Relaxed structures: monolayer ZrSe2 on Ir(111)

The learned potential PET-MAD placed the sheet on the contact. DFT then relaxed the sheet and the contact's outer planes.

The sheet on a slab of the contact (Ir52Se14Zr7), relaxed in r2SCAN+rVV10:
73
Lattice="-1.8962 9.8527 0 -7.5846 -6.5685 0 0 0 26.1522" pbc="T T F"
Ir -5.98 -4.295 7.09
Ir -4.376 -2.021 7.09
Ir -7.147 -1.768 7.09
Ir 0 0 7.09
Ir -2.771 0.253 7.09
Ir -5.543 0.505 7.09
Ir -8.314 0.758 7.09
Ir -1.167 2.526 7.09
Ir -3.938 2.779 7.09
Ir -6.71 3.032 7.09
Ir -2.334 5.053 7.09
Ir -5.105 5.305 7.09
Ir -3.501 7.579 7.09
Ir -4.522 -3.621 9.225
Ir -7.293 -3.368 9.225
Ir -2.917 -1.347 9.225
Ir -5.689 -1.095 9.225
Ir -8.46 -0.842 9.225
Ir -1.313 0.926 9.225
Ir -4.084 1.179 9.225
Ir -6.855 1.432 9.225
Ir -2.48 3.453 9.225
Ir -5.251 3.705 9.225
Ir -8.022 3.958 9.225
Ir -3.647 5.979 9.225
Ir -2.042 8.253 9.225
Ir -7.439 -4.969 11.385
Ir -5.834 -2.695 11.385
Ir -1.459 -0.674 11.385
Ir -4.23 -0.421 11.385
Ir -7.001 -0.168 11.385
Ir -2.625 1.853 11.385
Ir -5.397 2.105 11.385
Ir -8.168 2.358 11.385
Ir -1.021 4.126 11.385
Ir -3.792 4.379 11.385
Ir -6.564 4.632 11.385
Ir -2.188 6.653 11.385
Ir -4.959 6.905 11.385
Ir -5.977 -4.282 13.508
Ir -4.391 -2.045 13.547
Ir -5.549 0.517 13.536
Ir -1.153 2.529 13.535
Ir -3.949 2.806 13.546
Ir -6.721 3.027 13.509
Ir -9.454 3.283 13.544
Ir -5.095 5.299 13.508
Ir -3.505 7.569 13.535
Ir -7.176 -1.735 13.556
Ir -2.77 0.255 13.592
Ir -8.324 0.717 13.556
Ir -2.291 5.065 13.554
Se -4.645 -2.919 15.91
Se -6.104 0.393 15.877
Se -0.976 3.098 15.87
Se -8.52 3.516 15.895
Se -4.581 3.507 15.902
Se -3.094 7.16 15.871
Zr -8.45 -0.827 16.086
Se -2.761 0.268 16.109
Zr -6.494 -4.075 17.479
Zr -6.605 2.491 17.48
Zr -4.651 5.681 17.484
Zr -2.739 9.074 17.747
Zr -4.623 -0.86 17.76
Zr -2.805 2.451 17.752
Se -6.815 -1.834 18.708
Se -8.39 1.09 18.701
Se -2.544 4.835 18.701
Se -6.55 4.65 19.021
Se -2.705 -2.003 19.182
Se -4.75 1.371 19.184
Se -0.811 1.446 19.179

The sheet on a slab of the contact (Ir65Se14Zr7), relaxed in r2SCAN+rVV10:
86
Lattice="-1.8962 9.8527 0 -7.5846 -6.5685 0 0 0 28.3503" pbc="T T F"
Ir -7.439 -4.969 7.049
Ir -5.834 -2.695 7.049
Ir -1.459 -0.674 7.049
Ir -4.23 -0.421 7.049
Ir -7.001 -0.168 7.049
Ir -2.625 1.853 7.049
Ir -5.397 2.105 7.049
Ir -8.168 2.358 7.049
Ir -1.021 4.126 7.049
Ir -3.792 4.379 7.049
Ir -6.564 4.632 7.049
Ir -2.188 6.653 7.049
Ir -4.959 6.905 7.049
Ir -5.98 -4.295 9.176
Ir -4.376 -2.021 9.176
Ir -7.147 -1.768 9.176
Ir 0 0 9.176
Ir -2.771 0.253 9.176
Ir -5.543 0.505 9.176
Ir -8.314 0.758 9.176
Ir -1.167 2.526 9.176
Ir -3.938 2.779 9.176
Ir -6.71 3.032 9.176
Ir -2.334 5.053 9.176
Ir -5.105 5.305 9.176
Ir -3.501 7.579 9.176
Ir -4.522 -3.621 11.355
Ir -7.293 -3.368 11.355
Ir -2.917 -1.347 11.355
Ir -5.689 -1.095 11.355
Ir -8.46 -0.842 11.355
Ir -1.313 0.926 11.355
Ir -4.084 1.179 11.355
Ir -6.855 1.432 11.355
Ir -2.48 3.453 11.355
Ir -5.251 3.705 11.355
Ir -8.022 3.958 11.355
Ir -3.647 5.979 11.355
Ir -2.042 8.253 11.355
Ir -7.439 -4.969 13.542
Ir -5.834 -2.695 13.542
Ir -1.459 -0.674 13.542
Ir -4.23 -0.421 13.542
Ir -7.001 -0.168 13.542
Ir -2.625 1.853 13.542
Ir -5.397 2.105 13.542
Ir -8.168 2.358 13.542
Ir -1.021 4.126 13.542
Ir -3.792 4.379 13.542
Ir -6.564 4.632 13.542
Ir -2.188 6.653 13.542
Ir -4.959 6.905 13.542
Ir -5.988 -4.281 15.655
Ir -4.387 -2.045 15.692
Ir -7.18 -1.735 15.694
Ir -2.771 0.252 15.747
Ir -5.549 0.512 15.68
Ir -8.326 0.712 15.694
Ir -1.158 2.529 15.68
Ir -3.953 2.801 15.693
Ir -6.718 3.018 15.656
Ir -9.455 3.286 15.692
Ir -2.288 5.064 15.694
Ir -5.09 5.305 15.655
Ir -3.502 7.57 15.681
Se -4.661 -2.946 18.035
Se -6.112 0.371 18.017
Se -0.992 3.084 18.017
Se -8.536 3.493 18.036
Se -4.588 3.483 18.038
Se -3.1 7.148 18.016
Zr -8.457 -0.845 18.247
Se -2.769 0.251 18.253
Zr -6.505 -4.096 19.613
Zr -6.618 2.47 19.614
Zr -4.663 5.658 19.612
Zr -4.634 -0.884 19.894
Zr -2.817 2.432 19.896
Zr -2.75 9.053 19.894
Se -6.825 -1.855 20.847
Se -8.398 1.072 20.847
Se -2.561 4.816 20.846
Se -6.56 4.629 21.154
Se -2.722 -2.028 21.317
Se -4.764 1.347 21.319
Se -0.818 1.428 21.319
